Relaxed surfaces of Re25Ca4 (I-43m)

Miller indices refer to the conventional cell with roughly a = 9.8 Å. A slab's termination, or an adsorbate's site, needn't be the most stable one. Unless it was free, the lattice is the bulk crystal's, which may come from another functional.

A (100) slab (12 Ca and 75 Re atoms), relaxed in r2SCAN:
87
Lattice="9.7375 0 0 0 9.7375 0 0 0 28.9585" pbc="T T F"
Ca 6.427 3.31 7.33
Ca 3.31 6.427 7.33
Re 8.823 0.914 7.706
Re 0.914 8.823 7.706
Re 6.245 0.339 8.477
Re 9.399 3.492 8.477
Re 0.339 6.245 8.477
Re 3.492 9.399 8.477
Re 3.956 2.111 8.785
Re 2.111 3.956 8.785
Re 7.627 5.781 8.785
Re 5.781 7.627 8.785
Re 1.369 1.369 9.07
Re 8.369 8.369 9.07
Re 4.869 4.869 9.804
Re 8.388 1.35 9.967
Re 1.35 8.388 9.967
Re 5.79 2.146 10.462
Re 7.592 3.948 10.462
Re 2.146 5.79 10.462
Re 3.948 7.592 10.462
Re 3.471 0.301 10.974
Re 0.301 3.471 10.974
Re 9.436 6.266 10.974
Re 6.266 9.436 10.974
Ca 3.058 3.058 11.401
Ca 6.68 6.68 11.401
Re 0.891 0.891 11.7
Re 8.846 8.846 11.7
Re 5.768 3.969 12.398
Re 3.969 5.768 12.398
Ca 7.94 1.798 12.709
Ca 1.798 7.94 12.709
Re 5.182 1.372 13.104
Re 8.365 4.556 13.104
Re 1.372 5.182 13.104
Re 4.556 8.365 13.104
Re 2.765 0.906 13.581
Re 0.906 2.765 13.581
Re 8.831 6.973 13.581
Re 6.973 8.831 13.581
Re 3.497 3.497 14.135
Re 6.241 6.241 14.135
Re 0 0 14.479
Re 6.241 3.497 14.823
Re 3.497 6.241 14.823
Re 6.973 0.906 15.377
Re 8.831 2.765 15.377
Re 0.906 6.973 15.377
Re 2.765 8.831 15.377
Re 4.556 1.372 15.854
Re 1.372 4.556 15.854
Re 8.365 5.182 15.854
Re 5.182 8.365 15.854
Ca 1.798 1.798 16.249
Ca 7.94 7.94 16.249
Re 3.969 3.969 16.56
Re 5.768 5.768 16.56
Re 8.846 0.891 17.258
Re 0.891 8.846 17.258
Ca 6.68 3.058 17.557
Ca 3.058 6.68 17.557
Re 6.266 0.301 17.984
Re 9.436 3.471 17.984
Re 0.301 6.266 17.984
Re 3.471 9.436 17.984
Re 3.948 2.146 18.496
Re 2.146 3.948 18.496
Re 7.592 5.79 18.496
Re 5.79 7.592 18.496
Re 1.35 1.35 18.991
Re 8.388 8.388 18.991
Re 4.869 4.869 19.154
Re 8.369 1.369 19.888
Re 1.369 8.369 19.888
Re 5.781 2.111 20.173
Re 7.627 3.956 20.173
Re 2.111 5.781 20.173
Re 3.956 7.627 20.173
Re 3.492 0.339 20.481
Re 0.339 3.492 20.481
Re 9.399 6.245 20.481
Re 6.245 9.399 20.481
Re 0.914 0.914 21.252
Re 8.823 8.823 21.252
Ca 3.31 3.31 21.628
Ca 6.427 6.427 21.628

A (110) slab (8 Ca and 50 Re atoms), relaxed in r2SCAN with the first 22 atoms held:
58
Lattice="8.4329 0 0 -2.811 7.9506 0 0 0 27.5111" pbc="T T F"
Re 5.812 0.18 11.685
Re -1.768 5.54 11.685
Re 4.409 3.953 11.798
Re 2.258 5.475 11.798
Ca 1.782 2.52 11.875
Re 7.009 2.68 12.152
Re 0.19 7.501 12.152
Re 0.19 0.269 12.464
Re 4.409 1.737 13.078
Re 0.168 4.736 13.078
Re 4.409 6.236 13.116
Re 6.665 0.846 14.395
Re 2.258 0.976 14.395
Re 0.168 2.454 14.395
Re 2.811 3.975 14.395
Ca 5.898 3.975 14.395
Re -1.424 6.566 14.395
Ca 1.782 6.886 14.395
Re 4.409 1.737 15.713
Re 0.168 4.736 15.713
Re 4.409 6.236 15.675
Re 0.19 0.269 16.327
Ca 7.321 2.814 6.833
Ca 0.213 7.84 6.833
Re 5.054 5.004 7.621
Re 3.033 6.433 7.621
Re 4.232 2.651 7.908
Re 1.089 4.874 7.908
Re 0.111 0.157 8.095
Re 1.577 2.23 8.671
Re 5.749 0.724 8.755
Re -1.234 5.661 8.755
Re 3.009 4.255 9.447
Re 5.916 3.525 9.733
Re 1.351 6.753 9.733
Re 7.802 1.568 10.066
Ca 4.589 6.49 10.098
Re -1.123 7.879 10.066
Re 3.829 1.499 10.203
Re 0.137 4.109 10.203
Re 7.005 2.68 16.607
Re 0.192 7.498 16.607
Ca 1.77 2.504 16.846
Re 4.465 3.984 16.95
Re 2.268 5.537 16.95
Re 5.895 0.137 17.162
Re -1.836 5.604 17.162
Re 3.825 1.629 18.521
Re 0.261 4.149 18.521
Re 1.686 0.008 18.696
Re -0.555 1.592 18.696
Re 5.98 3.5 18.944
Re 1.306 6.805 18.944
Re 2.883 4.077 18.966
Re 5.701 0.812 19.639
Re -1.134 5.645 19.639
Re 1.536 2.172 19.933
Ca 4.511 6.38 19.929

A (211) slab (12 Ca and 75 Re atoms), relaxed in r2SCAN with the first 29 atoms held:
87
Lattice="8.4329 0 0 0 13.7709 0 0 0 26.3307" pbc="T T F"
Re 0.19 4.642 11.485
Re 0.19 9.129 11.485
Ca 0.276 0 11.935
Re 5.622 0 11.935
Re 7.22 2.597 11.913
Re 7.22 11.174 11.913
Re 3.001 4.175 12.115
Re 3.001 9.596 12.115
Re 5.812 4.954 12.204
Re 5.812 8.817 12.204
Re 2.979 1.318 12.696
Re 2.979 12.453 12.696
Re 3.854 6.885 12.781
Re 7.88 6.885 12.911
Re 5.069 2.597 13.434
Re 5.069 11.174 13.434
Re 1.043 2.71 13.5
Re 1.043 11.061 13.5
Re 1.598 5.568 13.672
Re 1.598 8.203 13.672
Re 7.22 1.28 14.195
Re 7.22 12.491 14.195
Re 5.79 6.885 14.389
Re 1.387 0 14.526
Ca 7.404 4.365 14.455
Ca 7.404 9.406 14.455
Re 4.198 4.642 14.615
Re 4.198 9.129 14.615
Ca 4.593 0 14.845
Ca 5.996 6.885 7.355
Re 5.951 2.207 7.839
Re 5.951 11.564 7.839
Re 4.33 4.226 8.083
Re 4.33 9.545 8.083
Re 2.662 1.774 8.337
Re 0.311 2.819 8.322
Re 0.311 10.952 8.322
Re 2.662 11.997 8.337
Re 2.866 6.885 8.41
Re 4.961 0 8.781
Re 0.211 5.569 8.792
Re 0.211 8.202 8.792
Re 0.909 0 8.852
Re 2.272 4.297 9.365
Re 2.272 9.474 9.365
Re 6.703 4.191 9.483
Re 6.703 9.58 9.483
Re 7.18 1.293 9.7
Re 7.18 12.478 9.7
Re 4.527 5.623 10.16
Re 4.527 8.148 10.16
Re 2.947 0 10.407
Ca 4.566 2.508 10.467
Re 6.99 6.885 10.477
Ca 4.566 11.263 10.467
Re 1.371 2.314 10.686
Re 1.371 11.457 10.686
Ca 1.802 6.885 10.951
Re 2.958 2.208 15.492
Re 2.958 11.563 15.492
Ca 3.055 6.885 15.848
Re 1.565 4.251 15.9
Re 1.565 9.519 15.9
Re 5.762 2.759 16.069
Re 8.31 6.885 16.122
Re 5.762 11.012 16.069
Re 0.268 1.949 16.216
Re 0.268 11.822 16.216
Re 5.813 5.566 16.705
Re 5.813 8.204 16.705
Re 6.611 0 16.756
Re 2.223 0 16.938
Re 3.737 4.184 17.299
Re 3.737 9.587 17.299
Re 7.906 4.315 17.439
Re 7.906 9.456 17.439
Re 4.423 1.377 17.573
Re 4.423 12.394 17.573
Re 1.569 5.65 18.048
Re 1.569 8.121 18.048
Re 7.039 2.023 18.249
Re 7.039 11.748 18.249
Re 0.131 0 18.288
Re 4.247 6.885 18.256
Ca 1.837 2.594 19.124
Ca 1.837 11.177 19.124
Ca 7.222 6.885 19.335

A (111) slab (16 Ca and 100 Re atoms), relaxed in r2SCAN with the first 45 atoms held:
116
Lattice="13.7709 0 0 6.8855 11.926 0 0 0 25.4966" pbc="T T F"
Re 4.642 2.68 10.664
Re 9.129 2.68 10.664
Re 6.885 6.566 10.664
Re 12.453 5.712 10.876
Re 15.088 5.712 10.876
Re 11.174 7.929 10.876
Re 16.368 7.929 10.876
Re 12.491 10.211 10.876
Re 15.051 10.211 10.876
Ca 13.771 2.911 11.059
Ca 9.406 10.471 11.059
Ca 18.136 10.471 11.059
Re 2.597 1.5 11.535
Re 11.174 1.5 11.535
Re 6.885 8.927 11.535
Re 0 0 12.088
Re 4.954 0.269 12.279
Re 8.817 0.269 12.279
Re 6.885 2.454 12.256
Re 2.71 4.156 12.279
Re 11.061 4.156 12.279
Re 5.568 4.736 12.256
Re 8.203 4.736 12.256
Re 4.642 7.501 12.279
Re 9.129 7.501 12.279
Ca 13.771 7.951 12.365
Re 13.771 4.821 13.132
Re 11.061 9.515 13.132
Re 16.481 9.515 13.132
Re 11.527 6.655 13.475
Re 16.015 6.655 13.475
Re 13.771 10.542 13.475
Re 12.491 2.26 13.687
Re 15.051 2.26 13.687
Re 8.203 9.687 13.687
Re 19.339 9.687 13.687
Re 9.483 11.904 13.687
Re 18.059 11.904 13.687
Ca 4.365 2.52 13.87
Ca 9.406 2.52 13.87
Ca 6.885 6.886 13.87
Re 6.885 0.976 14.346
Re 4.288 5.475 14.346
Re 9.483 5.475 14.346
Re 6.885 3.975 14.899
Re 2.799 1.616 7.72
Re 10.972 1.616 7.72
Ca 11.396 6.58 7.708
Ca 16.146 6.58 7.708
Re 6.885 8.694 7.72
Ca 13.771 10.693 7.708
Re 13.771 2.42 8.088
Re 8.981 10.716 8.088
Re 18.561 10.716 8.088
Re 5.599 1.794 8.185
Re 8.172 1.794 8.185
Re 4.353 3.952 8.185
Re 9.418 3.952 8.185
Re 5.64 6.18 8.185
Re 8.131 6.18 8.185
Re 13.771 4.915 8.908
Re 11.142 9.468 8.908
Re 16.399 9.468 8.908
Re 4.193 0.196 9.409
Re 9.578 0.196 9.409
Re 2.266 3.533 9.409
Re 11.505 3.533 9.409
Re 4.959 8.197 9.409
Re 8.812 8.197 9.409
Re 1.305 0.754 9.497
Re 12.466 0.754 9.497
Re 6.885 10.419 9.497
Ca 6.885 3.975 9.601
Re 13.771 7.951 9.556
Re 6.885 0.726 10.313
Re 4.071 5.6 10.313
Re 9.7 5.6 10.313
Re 13.771 6.408 15.048
Re 12.435 8.722 15.048
Re 15.107 8.722 15.048
Ca 0 0 15.144
Re 11.779 4.378 15.085
Re 15.762 4.378 15.085
Re 9.681 8.012 15.085
Re 17.861 8.012 15.085
Re 11.673 11.462 15.085
Re 15.869 11.462 15.085
Re 2.737 1.58 15.89
Re 11.034 1.58 15.89
Re 6.885 8.766 15.89
Re 13.771 2.615 16.244
Re 9.15 10.619 16.244
Re 18.392 10.619 16.244
Re 5.589 1.76 16.478
Re 8.182 1.76 16.478
Re 4.319 3.96 16.478
Re 9.452 3.96 16.478
Re 5.616 6.206 16.478
Re 8.155 6.206 16.478
Re 13.771 5.058 17.097
Re 11.265 9.397 17.097
Re 16.276 9.397 17.097
Re 13.771 7.951 17.215
Re 3.942 0.038 17.528
Re 9.829 0.038 17.528
Re 2.004 3.395 17.528
Re 11.767 3.395 17.528
Re 4.947 8.493 17.528
Re 8.823 8.493 17.528
Re 1.341 0.774 17.736
Re 12.43 0.774 17.736
Re 6.885 10.377 17.736
Ca 11.07 6.391 18.048
Ca 16.472 6.391 18.048
Ca 13.771 11.069 18.048
Ca 6.885 3.975 18.368

A (411) slab (20 Ca and 125 Re atoms), relaxed in r2SCAN with the first 45 atoms held:
145
Lattice="13.7709 0 0 -6.8855 14.6063 0 0 0 26.2824" pbc="T T F"
Re -5.568 14.082 11.123
Re 5.568 14.082 11.123
Ca 2.521 2.217 11.161
Ca 11.25 2.217 11.161
Ca 0 6.767 11.387
Re -2.597 10.678 11.839
Re 2.597 10.678 11.839
Re 0 14.518 11.887
Re 6.885 7.831 12.1
Re 4.175 4.194 12.302
Re 9.596 4.194 12.302
Re -4.642 11.837 12.738
Re 4.642 11.837 12.738
Re 0 1.623 12.842
Re -1.318 4.373 12.854
Re 1.318 4.373 12.854
Re 6.885 10.244 12.953
Re -2.71 6.454 13.101
Re 2.71 6.454 13.101
Ca 0 11.52 13.067
Re 4.954 1.513 13.153
Re 8.817 1.513 13.153
Re 6.885 3.554 13.175
Re -1.28 8.815 13.157
Re 1.28 8.815 13.157
Re -2.244 13.219 13.226
Re 2.244 13.219 13.226
Re 2.597 0.079 13.256
Re 11.174 0.079 13.256
Re 5.568 5.967 13.418
Re 8.203 5.967 13.418
Ca 4.365 8.709 13.456
Ca 9.406 8.709 13.456
Ca 6.885 13.259 13.682
Re 2.597 2.563 14.134
Re 11.174 2.563 14.134
Re 0 6.403 14.182
Re 0 14.322 14.395
Re -2.71 10.685 14.597
Re 2.71 10.685 14.597
Re 4.642 3.723 15.033
Re 9.129 3.723 15.033
Re 6.885 8.115 15.137
Re 5.568 10.865 15.149
Re 8.203 10.865 15.149
Ca 6.885 0.351 6.888
Ca -2.69 10.574 7.635
Ca 2.69 10.574 7.635
Ca 6.885 13.304 7.918
Re 2.814 5.648 7.961
Re 10.957 5.648 7.961
Re 0 9.55 8.309
Re 5.546 5.978 8.355
Re 8.225 5.978 8.355
Re 0 12.139 8.468
Re 6.885 3.024 8.61
Re 1.813 3.418 8.605
Re 11.958 3.418 8.605
Re 0 5.268 8.56
Re -2.508 13.593 8.585
Re 2.508 13.593 8.585
Re 4.582 1.741 8.675
Re 9.189 1.741 8.675
Re 4.204 8.033 8.729
Re 9.567 8.033 8.729
Re 5.619 10.333 8.718
Re 8.151 10.333 8.718
Re -1.489 7.576 8.785
Re 1.489 7.576 8.785
Re 2.276 0.465 8.953
Re 11.495 0.465 8.953
Re 6.885 8.032 9.437
Re 4.316 4.122 9.451
Re 9.455 4.122 9.451
Re 0 1.392 9.685
Re -4.19 12.226 9.967
Re 4.19 12.226 9.967
Re -2.342 5.348 10.485
Re 2.342 5.348 10.485
Re 0 3.824 10.631
Re 0 9.887 10.621
Re -1.345 12.451 10.56
Re 1.345 12.451 10.56
Ca 6.885 5.012 10.792
Re 6.885 11.728 10.805
Re 5.635 2.234 10.908
Re 8.136 2.234 10.908
Re 4.681 6.752 10.947
Re 9.09 6.752 10.947
Re -2.611 8.243 10.933
Re 2.611 8.243 10.933
Re 4.953 9.642 10.885
Re 8.818 9.642 10.885
Re -2.625 14.584 10.913
Re 2.625 14.584 10.913
Re 6.885 2.148 15.248
Re -4.165 12.941 15.318
Re 4.165 12.941 15.318
Re 1.291 0.711 15.397
Re 12.48 0.711 15.397
Re 0 10.02 15.446
Re -2.223 5.121 15.484
Re 2.223 5.121 15.484
Re 4.259 6.612 15.529
Re 9.512 6.612 15.529
Re -1.976 7.9 15.5
Re 1.976 7.9 15.5
Ca 0 3.36 15.589
Ca 4.4 0.588 15.706
Ca 9.371 0.588 15.706
Re -1.271 12.411 15.719
Re 1.271 12.411 15.719
Ca 6.885 5.106 15.97
Re -4.31 9.154 16.543
Re 4.31 9.154 16.543
Re 0 6.388 16.766
Re 6.885 12.953 16.886
Re 2.743 2.495 16.972
Re 11.028 2.495 16.972
Re -2.108 10.275 17.184
Re 2.108 10.275 17.184
Re 6.885 0.177 17.359
Re 5.504 2.753 17.491
Re 8.267 2.753 17.491
Re 4.178 4.931 17.505
Re 9.593 4.931 17.505
Re 5.601 7.15 17.538
Re 8.17 7.15 17.538
Re 0 8.782 17.509
Re -4.681 11.67 17.463
Re 4.681 11.67 17.463
Re 0 0.902 17.651
Re -4.598 14.504 17.653
Re 4.598 14.504 17.653
Re -1.658 4.539 17.79
Re 1.658 4.539 17.79
Re -2.535 12.894 17.787
Re 2.535 12.894 17.787
Ca 6.885 9.868 18.384
Re 4.738 0.626 18.598
Re 9.033 0.626 18.598
Re 6.885 4.381 18.668
Ca -2.672 7.46 18.755
Ca 2.672 7.46 18.755
Ca 0 11.913 19.114

A (321) slab (16 Ca and 100 Re atoms), relaxed in r2SCAN with the first 46 atoms held:
116
Lattice="8.4329 0 0 -2.811 21.0354 0 0 0 25.3466" pbc="T T F"
Re 4.409 4.326 10.806
Re 2.258 8.277 10.792
Re 3.001 14.617 10.759
Re 0.19 15.399 10.819
Re 6.665 8.376 10.877
Re 4.409 16.986 10.919
Re 1.043 12.612 10.961
Re 5.069 12.587 11.088
Re 4.409 6.84 11.29
Re 7.009 5.52 11.373
Ca -2.535 19.533 11.431
Re 2.811 19.533 11.431
Re -1.213 11.149 11.586
Ca 1.782 5.46 11.687
Re 7.22 1.052 11.901
Re 0.19 3.14 11.867
Re 0.168 18.095 11.929
Ca 4.593 9.82 12.128
Re -1.213 13.737 12.084
Re 1.387 10.062 12.337
Re 3.001 2.563 12.397
Re 2.258 16.699 12.413
Re 0.168 20.683 12.427
Re 2.979 12.308 12.54
Re -1.768 16.576 12.455
Re 5.812 3.311 12.632
Re 0.19 7.547 12.715
Ca 4.593 14.77 13.081
Re 1.387 14.468 13.185
Re 5.069 0.765 13.395
Re 5.812 7.105 13.362
Re 3.001 7.886 13.421
Re 4.409 17.849 13.409
Re 1.043 0.863 13.48
Re -1.213 9.474 13.521
Re 3.854 5.099 13.563
Re -0.553 5.074 13.691
Re 4.409 20.362 13.893
Ca 0.276 12.02 14.034
Re 5.622 12.02 14.034
Re -1.424 19.043 13.975
Re 1.598 3.637 14.189
Ca 1.782 18.983 14.289
Re 2.979 10.583 14.532
Re -1.213 14.575 14.503
Re 0.19 16.663 14.469
Ca 1.883 8.618 7.506
Ca -1.505 12.722 7.812
Re 6.122 1.666 7.906
Ca 6.027 5.813 8.116
Re 2.703 1.145 8.282
Re 0.348 2.023 8.301
Re 4.216 3.31 8.347
Re 6.989 8.867 8.484
Re 1.48 11.907 8.52
Re -0.823 15.619 8.506
Re 4.052 15.304 8.555
Re -1.838 20.187 8.573
Re 3.926 12.903 8.831
Re 1.45 14.356 8.779
Ca 1.672 17.364 8.776
Re 2.446 20.199 8.783
Re 4.467 18.661 9.043
Re 3.003 6.08 9.176
Re 4.387 8.32 9.271
Re 0.166 4.599 9.424
Re 5.581 10.671 9.439
Re 7.372 0.253 9.501
Re 2.212 3.24 9.778
Re 0.171 7.135 9.775
Re 0.278 10.032 9.798
Re -1.43 17.562 9.792
Re 6.634 3.114 9.875
Re 3.014 10.618 9.937
Re 0.221 19.831 9.964
Re 5.878 14.941 10.187
Ca 4.586 1.271 10.492
Re 1.402 1.022 10.672
Ca 7.405 2.301 14.727
Re 1.65 6.196 14.682
Re 0.969 9.055 14.947
Re 5.086 9.227 14.944
Re 4.182 2.664 14.953
Re 2.975 16.081 14.956
Re 3.006 13.185 15.076
Re 5.764 4.783 15.186
Re 2.893 0.051 15.282
Re 5.855 16.799 15.309
Re 4.122 6.861 15.736
Ca 7.326 7.309 15.841
Re 5.858 0.26 15.993
Re 5.066 14.342 16.004
Re 0.953 14.433 15.956
Re -2.57 20.608 16.034
Re -1.277 10.382 16.138
Re 1.498 2.042 16.181
Re -0.492 18.602 16.247
Re 3.8 18.729 16.175
Re -1.241 12.887 16.344
Re 0.121 4.647 16.465
Re 1.389 11.489 16.457
Re 3.073 9.036 16.748
Re 1.668 17.051 16.744
Re 1.507 6.785 16.98
Re 5.881 2.814 17.108
Re 3.81 1.337 17.247
Re 1.564 19.75 17.217
Re 5.42 8.828 17.319
Re 4.15 16.33 17.298
Re 5.803 18.267 17.44
Re 7.911 1.442 17.5
Re 6.368 5.175 17.502
Re 0.721 9.339 17.464
Ca 4.384 11.753 17.569
Ca 3.174 4.406 17.654
Ca -0.99 15.624 18.025

A (310) slab (16 Ca and 100 Re atoms), relaxed in r2SCAN with the first 53 atoms held:
116
Lattice="9.7375 0 0 -4.8688 15.3964 0 0 0 29.2036" pbc="T T F"
Re 2.1 11.172 11.901
Re 6.235 0.348 12.123
Re -0.905 7.892 12.068
Ca 7.955 5.031 12.153
Re -0.33 10.589 12.192
Ca -3.086 10.063 12.456
Re -2.1 12.889 12.473
Re 3.503 0.14 12.749
Re 0.905 3.818 12.674
Re 5.199 5.295 12.68
Re 3.503 2.94 12.987
Re 0.33 13.181 13.056
Re -3.964 14.657 13.062
Re 2.768 5.586 13.263
Ca 1.782 8.413 13.281
Re 4.539 7.886 13.544
Re 6.235 2.731 13.613
Ca 3.086 13.444 13.583
Re 3.964 10.583 13.669
Re 6.969 7.303 13.835
Re 8.372 0.795 14.06
Re 5.774 12.3 14.241
Re 1.366 1.421 14.268
Re -0.905 3.246 14.391
Re 0 6.159 14.408
Re -0.905 9.071 14.425
Re 1.366 10.896 14.547
Re 5.774 0.017 14.575
Re -1.366 11.522 14.756
Re 6.969 5.014 14.98
Re 3.964 1.734 15.147
Re 6.235 9.586 15.203
Ca -1.782 14.269 15.233
Re 4.539 4.431 15.272
Ca 1.782 3.904 15.535
Re 2.768 6.731 15.552
Re 3.503 9.377 15.828
Re 0.905 13.056 15.753
Re -4.539 14.533 15.759
Re 5.199 7.022 16.135
Re 0.905 8.499 16.142
Re 3.503 12.177 16.066
Re 2.768 14.824 16.342
Ca 6.651 2.255 16.36
Re -0.33 1.728 16.623
Re -0.905 4.425 16.748
Ca -1.782 7.286 16.662
Re -3.503 11.969 16.692
Re 2.1 1.145 16.915
Re -1.366 10.033 17.139
Re 0.905 6.142 17.32
Re 1.366 10.658 17.347
Re -0.905 12.484 17.47
Re -0.878 7.768 7.872
Re 1.031 9.404 8.324
Re 3.926 6.427 8.538
Re 6.33 7.698 8.643
Ca 3.359 11.83 8.682
Re 3.485 8.721 8.842
Re 1.34 6.66 9.031
Re 7.507 3.659 9.519
Re 5.704 9.963 9.625
Ca -3.295 14.586 9.645
Re -1.311 6.364 9.713
Ca 3.028 3.859 9.791
Re -1.395 9.252 9.798
Re 0.281 11.43 9.855
Re 5.871 5.464 9.967
Re 0.138 4.139 10.244
Re -2.245 11.757 10.256
Re 1.343 8.879 10.595
Re 4.01 1.152 10.703
Re -0.389 13.967 10.657
Re 2.051 13.46 10.882
Re 3.452 6.907 10.963
Re 5.795 2.903 11.183
Re 6.21 7.605 11.223
Re 3.951 9.462 11.31
Re 3.934 15.157 11.439
Re 1.385 1.625 11.542
Re 0.946 6.216 11.542
Re 4.99 12.305 11.529
Re 8.373 2.195 11.661
Re 4.792 0.154 17.339
Re 3.942 2.829 17.536
Re 6.249 4.704 17.587
Re 5.79 9.415 17.652
Re 3.448 5.308 17.809
Re -2.742 14.264 17.985
Re 4.52 13.698 18.113
Re 1.332 3.406 18.225
Ca 3.101 8.069 18.218
Re 3.896 11.061 18.271
Re 7.775 0.529 18.546
Re 5.83 6.831 18.858
Re 0.344 8.307 18.874
Re 0.416 0.949 19.015
Re 5.775 2.082 19.077
Re 8.3 3.106 19.069
Re -1.393 5.966 19.132
Re -0.267 10.748 19.339
Ca 1.578 13.345 19.33
Re -2.135 8.692 19.533
Re 1.381 5.634 19.913
Re 2.16 10.214 19.868
Re 3.543 3.767 19.974
Ca -3.258 11.821 19.969
Re 6.217 4.438 20.144
Re 5.109 8.943 20.05
Ca 3.315 0.666 20.227
Re 3.943 6.181 20.379
Re 0.966 3.075 20.526
Re 2.205 7.952 20.954
Re -0.994 4.679 21.095
Re -0.202 7.189 21.09
Ca 6.495 6.929 22.082

A (332) slab (20 Ca and 125 Re atoms), relaxed in r2SCAN with the first 59 atoms held:
145
Lattice="13.7709 0 0 0 16.1478 0 0 0 26.653" pbc="T T F"
Ca 0 4.155 11.254
Re 4.642 8.888 11.656
Re 9.129 8.888 11.656
Ca 0 9.345 11.662
Re 5.606 15.716 11.879
Re 8.165 15.716 11.879
Re 2.597 2.848 11.968
Re 11.174 2.848 11.968
Ca 2.521 16.004 12.014
Ca 11.25 16.004 12.014
Re 5.568 6.161 12.115
Re 8.203 6.161 12.115
Re 2.71 11.02 12.145
Re 11.061 11.02 12.145
Re 2.71 5.593 12.238
Re 11.061 5.593 12.238
Re 0 12.09 12.305
Re 4.288 13.469 12.276
Re 9.483 13.469 12.276
Re 6.885 3.914 12.512
Re 5.568 11.286 12.662
Re 8.203 11.286 12.662
Re 0 1.468 12.774
Re 0 14.566 12.751
Re 4.954 1.766 12.915
Re 8.817 1.766 12.915
Re 0 6.397 12.962
Re 2.244 8.263 12.981
Re 11.527 8.263 12.981
Ca 6.885 8.559 13.33
Re 2.244 13.292 13.732
Re 11.527 13.292 13.732
Ca 6.885 13.749 13.738
Re 1.28 3.972 13.955
Re 12.491 3.972 13.955
Re 4.288 7.252 14.044
Re 9.483 7.252 14.044
Ca 4.365 4.26 14.09
Ca 9.406 4.26 14.09
Re 1.318 10.565 14.191
Re 12.453 10.565 14.191
Re 4.175 15.424 14.221
Re 9.596 15.424 14.221
Re 4.175 9.997 14.314
Re 9.596 9.997 14.314
Re 6.885 0.346 14.381
Re 2.597 1.725 14.352
Re 11.174 1.725 14.352
Re 0 8.318 14.588
Re 1.318 15.69 14.738
Re 12.453 15.69 14.738
Re 6.885 2.822 14.827
Re 6.885 5.872 14.85
Re 1.932 6.17 14.991
Re 11.839 6.17 14.991
Re 6.885 10.801 15.039
Re 4.642 12.667 15.057
Re 9.129 12.667 15.057
Ca 0 12.963 15.406
Ca 0 0.467 7.171
Re 3.075 1.591 8.198
Re 10.696 1.591 8.198
Ca 6.885 5.733 8.283
Re 4.137 4.691 8.389
Re 9.634 4.691 8.389
Re 0 3.439 8.594
Re 0 6.068 8.613
Ca 6.885 15.785 8.615
Re 5.586 2.745 8.736
Re 8.185 2.745 8.736
Re 0 13.68 9.049
Re 2.2 15.492 9.049
Re 11.571 15.492 9.049
Re 0 8.645 9.082
Ca 4.42 11.5 9.368
Ca 9.351 11.5 9.368
Re 2.164 4.477 9.622
Re 11.607 4.477 9.622
Re 1.228 11.204 9.848
Re 12.543 11.204 9.848
Re 1.397 1.765 9.951
Re 12.374 1.765 9.951
Re 4.171 6.609 10.079
Re 9.6 6.609 10.079
Re 4.383 14.519 10.059
Re 9.388 14.519 10.059
Re 4.32 1.208 10.257
Re 9.45 1.208 10.257
Re 2.591 8.997 10.326
Re 11.18 8.997 10.326
Re 0 15.706 10.445
Re 1.4 6.837 10.496
Re 12.371 6.837 10.496
Re 6.885 7.726 10.5
Re 6.885 10.287 10.822
Re 6.885 13.245 10.817
Re 1.976 13.391 10.795
Re 11.795 13.391 10.795
Re 4.734 3.951 10.891
Re 9.037 3.951 10.891
Re 6.885 1.895 10.956
Re 4.762 1.526 15.809
Re 9.009 1.526 15.809
Ca 0 1.987 15.756
Re 5.615 8.285 15.976
Re 8.156 8.285 15.976
Re 2.73 3.654 16.24
Re 11.041 3.654 16.24
Re 2.574 11.637 16.154
Re 11.197 11.637 16.154
Re 5.54 14.992 16.3
Re 8.231 14.992 16.3
Re 4.302 6.079 16.365
Re 9.469 6.079 16.365
Re 2.798 14.286 16.355
Re 10.973 14.286 16.355
Re 0 4.694 16.477
Re 0 10.132 16.535
Re 6.885 12.767 16.611
Re 5.019 10.648 16.671
Re 8.752 10.648 16.671
Re 5.575 3.919 16.783
Re 8.195 3.919 16.783
Re 0 7.312 16.825
Re 2.181 0.895 17.093
Re 11.589 0.895 17.093
Re 0 15.079 17.07
Re 2.025 5.732 17.537
Re 11.746 5.732 17.537
Ca 2.698 8.809 17.477
Ca 11.073 8.809 17.477
Re 1.254 12.735 17.973
Re 12.517 12.735 17.973
Re 3.949 2.445 18.148
Re 9.822 2.445 18.148
Re 4.18 16.045 18.108
Re 9.591 16.045 18.108
Re 1.358 3.142 18.222
Re 12.413 3.142 18.222
Ca 6.885 1.348 18.436
Re 0 0.842 18.613
Re 1.944 15.059 18.743
Re 11.826 15.059 18.743
Ca 4.469 12.926 18.756
Ca 9.302 12.926 18.756
